Relaxed structures: F-43m LiZnN(110) on R3m BaTiO3(11-20)

4 cells of LiZnN(110) on 3 of BaTiO3(11-20), with [1-10] along [0001]; the film is strained by +1.0% and +0.8% in the plane and −0.3% along its normal. The learned potential PET-MAD placed the film on the substrate, for up to three pairs of terminations. DFT then relaxed up to 6 Å on each side of the interface, with the rest of the substrate held and the rest of the film rigid, and the same atoms of each slab alone.

The interface (21 Ba, 52 Li, 52 N, 63 O, 21 Ti and 52 Zn atoms), relaxed in r2SCAN+rVV10:
261
Lattice="4.0169 5.6645 0 -7.9878 5.6645 0 0 0 56" pbc="T T F"
O -2.026 4.232 7.12
O 1.975 4.232 7.12
O -2.011 9.896 7.12
Ba -4.006 5.642 8.152
Ba -0.004 5.642 8.152
Ba 3.998 5.642 8.152
O -0.041 2.667 8.295
O -4.027 8.331 8.295
O -0.026 8.331 8.295
Ti -1.997 3.031 8.375
Ti 2.004 3.031 8.375
Ti -1.982 8.695 8.375
O -6.03 6.909 9.636
O -2.029 6.909 9.636
O 1.973 6.909 9.636
O -2.031 4.158 9.786
O 1.97 4.158 9.786
O -2.016 9.822 9.786
Ba 0.005 2.823 11.15
O -4.062 5.613 11.097
O -0.061 5.613 11.097
O 3.941 5.613 11.097
Ti -5.93 5.744 11.093
Ti -1.928 5.744 11.093
Ti 2.073 5.744 11.093
Ba -3.982 8.488 11.15
Ba 0.02 8.488 11.15
O -2.033 4.17 12.55
O 1.969 4.17 12.55
O -6.026 7.002 12.515
O -2.025 7.002 12.515
O 1.977 7.002 12.515
O -2.017 9.834 12.55
O -0.06 2.771 13.946
Ti -1.955 2.886 13.946
Ti 2.047 2.886 13.946
Ba -3.989 5.661 13.946
Ba 0.013 5.661 13.946
Ba 4.014 5.661 13.946
O -4.047 8.436 13.946
O -0.045 8.436 13.946
Ti -1.939 8.551 13.946
O -2.033 4.17 15.341
O 1.969 4.17 15.341
O -2.017 9.834 15.341
O -6.026 7.002 15.377
O -2.025 7.002 15.377
O 1.977 7.002 15.377
Ba 0.005 2.829 16.773
O -4.054 5.604 16.773
O -0.053 5.604 16.773
O 3.949 5.604 16.773
Ti -5.949 5.718 16.773
Ti -1.947 5.719 16.773
Ti 2.054 5.719 16.773
Ba -3.981 8.493 16.773
Ba 0.02 8.493 16.773
O -2.033 4.17 18.203
O 1.969 4.17 18.203
O -6.026 7.002 18.168
O -2.025 7.002 18.168
O 1.977 7.002 18.168
O -2.017 9.834 18.203
O -0.06 2.771 19.599
Ti -1.955 2.886 19.599
Ti 2.047 2.886 19.599
Ba -3.989 5.661 19.599
Ba 0.013 5.661 19.599
Ba 4.014 5.661 19.599
O -4.047 8.436 19.599
O -0.045 8.436 19.599
Ti -1.939 8.551 19.599
O -2.029 4.194 20.981
O 1.968 4.178 20.993
O -2.031 6.988 21.027
O -2.013 9.807 21.025
O -6.021 6.996 21.103
O 1.983 7.032 21.07
Ti -1.938 5.642 22.35
Ba 0.032 2.768 22.395
O -4.046 5.585 22.44
O -0.069 5.621 22.419
Ti 2.066 5.729 22.437
Ba -3.998 8.471 22.373
Ba -0.008 8.478 22.39
O 3.921 5.596 22.477
Ti -5.892 5.669 22.544
O -1.923 4.109 23.708
O 1.919 4.158 23.813
O -2.062 6.961 23.813
O 1.981 6.899 23.927
O -2.027 9.909 23.94
O -6.016 6.965 23.975
Ti -2.096 2.95 25.086
Ti 2 2.956 25.131
Ti -2.068 8.296 25.058
O -0.012 8.412 25.064
O -4.01 8.436 25.154
O 0 2.668 25.416
Ba -0.088 5.583 25.392
Ba -3.996 11.26 25.4
Ba -4.146 5.795 25.907
O -2.321 4.157 26.357
O 2.028 4.081 26.583
O -1.768 7.327 26.568
Li -0.067 8.356 26.967
Li 0.299 3.074 27.325
N -2.674 10.144 27.935
N 1.291 7.288 28.021
Li -2.655 8.003 27.998
Li 1.448 5.171 28.066
N -4.626 7.329 28.123
Zn -4.552 9.332 28.141
Zn -2.151 3.566 28.304
N -0.451 4.54 28.31
Zn -6.279 6.348 28.357
Zn -0.537 6.462 28.423
Zn 2.522 6.704 29.579
Zn -1.501 9.513 29.605
Zn -3.613 6.455 29.659
N 0.482 1.603 29.787
N -3.51 4.408 29.799
N 2.465 4.485 29.794
N -1.621 7.345 29.805
Zn 0.477 3.719 29.854
Li -5.529 8.025 29.863
Li 0.425 8.059 29.857
Li -3.631 10.809 29.851
Li -1.59 5.136 29.957
Li 1.501 5.238 31.431
Li -2.565 8.013 31.402
Li -0.551 2.276 31.497
Li -4.53 5.127 31.491
Zn -6.517 6.55 31.517
Zn -0.545 6.599 31.53
N -4.555 7.281 31.511
N 1.455 7.298 31.49
Zn -4.536 9.408 31.526
N -2.534 10.125 31.48
Zn -2.537 3.712 31.554
N -0.557 4.464 31.556
N 0.432 1.631 33.207
Zn 0.44 3.754 33.207
N -3.562 4.463 33.207
N 2.44 4.463 33.207
Li -1.557 5.17 33.207
Zn -3.554 6.586 33.207
Zn 2.448 6.586 33.207
N -1.554 7.296 33.207
Li -5.551 8.002 33.207
Li 0.451 8.002 33.207
Zn -1.546 9.419 33.207
Li -3.543 10.834 33.207
Li -0.565 2.338 34.92
Zn -2.562 3.754 34.92
N -0.561 4.463 34.919
Li -4.559 5.17 34.92
Li 1.444 5.17 34.92
Zn -6.555 6.586 34.92
Zn -0.553 6.586 34.92
N -4.555 7.295 34.919
N 1.447 7.296 34.919
Li -2.55 8.002 34.92
Zn -4.547 9.419 34.92
N -2.546 10.128 34.919
N 0.432 1.631 36.632
Zn 0.44 3.754 36.633
N -3.562 4.463 36.632
N 2.44 4.463 36.632
Li -1.557 5.17 36.633
Zn -3.554 6.586 36.633
Zn 2.448 6.586 36.633
N -1.554 7.296 36.632
Li -5.551 8.002 36.633
Li 0.451 8.002 36.633
Zn -1.546 9.419 36.633
Li -3.543 10.834 36.633
Li -0.565 2.338 38.346
Zn -2.562 3.754 38.345
N -0.561 4.463 38.345
Li -4.559 5.17 38.346
Li 1.444 5.17 38.346
Zn -6.555 6.586 38.345
Zn -0.553 6.586 38.345
N -4.555 7.295 38.345
N 1.447 7.296 38.345
Li -2.55 8.002 38.346
Zn -4.547 9.419 38.345
N -2.546 10.128 38.345
N 0.432 1.631 40.058
Zn 0.44 3.754 40.058
N -3.562 4.463 40.058
N 2.44 4.463 40.058
Li -1.557 5.17 40.058
Zn -3.554 6.586 40.058
Zn 2.448 6.586 40.058
N -1.554 7.296 40.058
Li -5.551 8.002 40.058
Li 0.451 8.002 40.058
Zn -1.546 9.419 40.058
Li -3.543 10.834 40.058
Li -0.565 2.338 41.771
Zn -2.562 3.754 41.771
N -0.561 4.463 41.771
Li -4.559 5.17 41.771
Li 1.444 5.17 41.771
Zn -6.555 6.586 41.771
Zn -0.553 6.586 41.771
N -4.555 7.295 41.771
N 1.447 7.296 41.771
Li -2.55 8.002 41.771
Zn -4.547 9.419 41.771
N -2.546 10.128 41.771
N 0.432 1.631 43.483
Zn 0.44 3.754 43.484
N -3.562 4.463 43.483
N 2.44 4.463 43.483
Li -1.557 5.17 43.484
Zn -3.554 6.586 43.484
Zn 2.448 6.586 43.484
N -1.554 7.296 43.483
Li -5.551 8.002 43.484
Li 0.451 8.002 43.484
Zn -1.546 9.419 43.484
Li -3.543 10.834 43.484
Li -0.559 2.332 45.201
Zn -2.546 3.744 45.164
N -0.56 4.464 45.17
Li -4.553 5.164 45.201
Li 1.449 5.164 45.201
Zn -6.54 6.577 45.164
Zn -0.538 6.577 45.164
N -4.554 7.296 45.17
N 1.448 7.296 45.17
Li -2.545 7.996 45.201
Zn -4.532 9.409 45.164
N -2.545 10.128 45.17
Li -1.599 5.199 46.818
Li -5.593 8.031 46.818
Li 0.41 8.031 46.818
Li -3.584 10.863 46.818
N 0.427 1.634 46.932
Zn 0.425 3.764 46.946
N -3.567 4.466 46.932
N 2.436 4.466 46.932
Zn -3.569 6.596 46.946
Zn 2.433 6.596 46.946
N -1.558 7.298 46.932
Zn -1.561 9.428 46.946
Zn -2.368 3.616 48.381
Zn -6.362 6.449 48.381
Zn -0.359 6.449 48.381
Zn -4.353 9.281 48.381
N -0.583 4.48 48.531
N -4.577 7.312 48.531
N 1.425 7.312 48.531
N -2.568 10.144 48.531
Li -0.549 2.326 48.877
Li -4.543 5.158 48.877
Li 1.459 5.158 48.877
Li -2.535 7.99 48.877

The strained slab of F-43m LiZnN(110) alone (52 Li, 52 N and 52 Zn atoms), relaxed in r2SCAN+rVV10:
156
Lattice="4.0169 5.6645 0 -7.9878 5.6645 0 0 0 34.56" pbc="T T F"
Li -0.559 2.319 6.717
Li 1.452 5.15 6.721
Li -4.554 5.151 6.716
Li -2.543 7.98 6.723
N -0.597 4.469 7.089
N -4.591 7.302 7.089
N 1.412 7.302 7.089
N -2.582 10.135 7.089
Zn -2.377 3.603 7.258
Zn -6.371 6.436 7.259
Zn -0.367 6.435 7.257
Zn -4.361 9.267 7.257
N 0.417 1.624 8.699
Zn 0.42 3.75 8.67
N -3.577 4.455 8.699
N 2.425 4.456 8.698
Zn -3.575 6.582 8.67
Zn 2.429 6.583 8.67
N -1.569 7.288 8.698
Zn -1.565 9.415 8.67
Li -1.611 5.19 8.809
Li -5.604 8.022 8.809
Li 0.397 8.021 8.81
Li -3.597 10.853 8.809
Li -0.561 2.317 10.412
Li -4.555 5.149 10.413
Li 1.448 5.15 10.411
Li -2.546 7.982 10.411
Zn -2.551 3.728 10.471
N -0.573 4.454 10.458
Zn -6.545 6.561 10.471
Zn -0.543 6.56 10.471
N -4.567 7.286 10.458
N 1.435 7.286 10.458
Zn -4.537 9.393 10.471
N -2.559 10.119 10.458
N 0.42 1.622 12.145
Zn 0.428 3.745 12.145
N -3.574 4.454 12.145
N 2.428 4.454 12.145
Li -1.569 5.16 12.145
Zn -3.566 6.577 12.145
Zn 2.436 6.577 12.145
N -1.566 7.286 12.145
Li -5.563 7.993 12.145
Li 0.439 7.993 12.145
Zn -1.558 9.409 12.145
Li -3.555 10.825 12.145
Li -0.577 2.328 13.858
Zn -2.574 3.745 13.858
N -0.573 4.454 13.858
Li -4.571 5.16 13.858
Li 1.432 5.16 13.858
Zn -6.567 6.577 13.858
Zn -0.565 6.577 13.858
N -4.567 7.286 13.858
N 1.435 7.286 13.858
Li -2.562 7.993 13.858
Zn -4.559 9.409 13.858
N -2.559 10.118 13.858
N 0.42 1.622 15.57
Zn 0.428 3.745 15.571
N -3.574 4.454 15.57
N 2.428 4.454 15.57
Li -1.569 5.16 15.571
Zn -3.566 6.577 15.571
Zn 2.436 6.577 15.571
N -1.566 7.286 15.57
Li -5.563 7.993 15.571
Li 0.439 7.993 15.571
Zn -1.558 9.409 15.571
Li -3.555 10.825 15.571
Li -0.577 2.328 17.284
Zn -2.574 3.745 17.284
N -0.573 4.454 17.283
Li -4.571 5.16 17.284
Li 1.432 5.16 17.284
Zn -6.567 6.577 17.284
Zn -0.565 6.577 17.284
N -4.567 7.286 17.283
N 1.435 7.286 17.283
Li -2.562 7.993 17.284
Zn -4.559 9.409 17.284
N -2.559 10.118 17.283
N 0.42 1.622 18.996
Zn 0.428 3.745 18.996
N -3.574 4.454 18.996
N 2.428 4.454 18.996
Li -1.569 5.16 18.997
Zn -3.566 6.577 18.996
Zn 2.436 6.577 18.996
N -1.566 7.286 18.996
Li -5.563 7.993 18.997
Li 0.439 7.993 18.997
Zn -1.558 9.409 18.996
Li -3.555 10.825 18.997
Li -0.577 2.328 20.709
Zn -2.574 3.745 20.709
N -0.573 4.454 20.709
Li -4.571 5.16 20.709
Li 1.432 5.16 20.709
Zn -6.567 6.577 20.709
Zn -0.565 6.577 20.709
N -4.567 7.286 20.709
N 1.435 7.286 20.709
Li -2.562 7.993 20.709
Zn -4.559 9.409 20.709
N -2.559 10.118 20.709
N 0.42 1.622 22.422
Zn 0.428 3.745 22.422
N -3.574 4.454 22.422
N 2.428 4.454 22.422
Li -1.569 5.16 22.422
Zn -3.566 6.577 22.422
Zn 2.436 6.577 22.422
N -1.566 7.286 22.422
Li -5.563 7.993 22.422
Li 0.439 7.993 22.422
Zn -1.558 9.409 22.422
Li -3.555 10.825 22.422
Li -0.571 2.322 24.14
Zn -2.558 3.735 24.102
N -0.572 4.454 24.109
Li -4.565 5.154 24.14
Li 1.437 5.154 24.14
Zn -6.552 6.567 24.102
Zn -0.55 6.567 24.102
N -4.566 7.286 24.109
N 1.436 7.286 24.109
Li -2.557 7.987 24.14
Zn -4.544 9.399 24.102
N -2.558 10.118 24.109
Li -1.611 5.189 25.756
Li -5.605 8.022 25.756
Li 0.398 8.022 25.756
Li -3.596 10.854 25.756
N 0.415 1.624 25.87
Zn 0.413 3.754 25.885
N -3.579 4.456 25.87
N 2.423 4.456 25.87
Zn -3.581 6.586 25.885
Zn 2.421 6.586 25.885
N -1.571 7.289 25.87
Zn -1.573 9.418 25.885
Zn -2.38 3.607 27.319
Zn -6.374 6.439 27.319
Zn -0.371 6.439 27.319
Zn -4.365 9.271 27.319
N -0.595 4.47 27.469
N -4.589 7.302 27.469
N 1.413 7.302 27.469
N -2.581 10.135 27.469
Li -0.561 2.316 27.816
Li -4.555 5.148 27.816
Li 1.447 5.148 27.816
Li -2.547 7.981 27.816
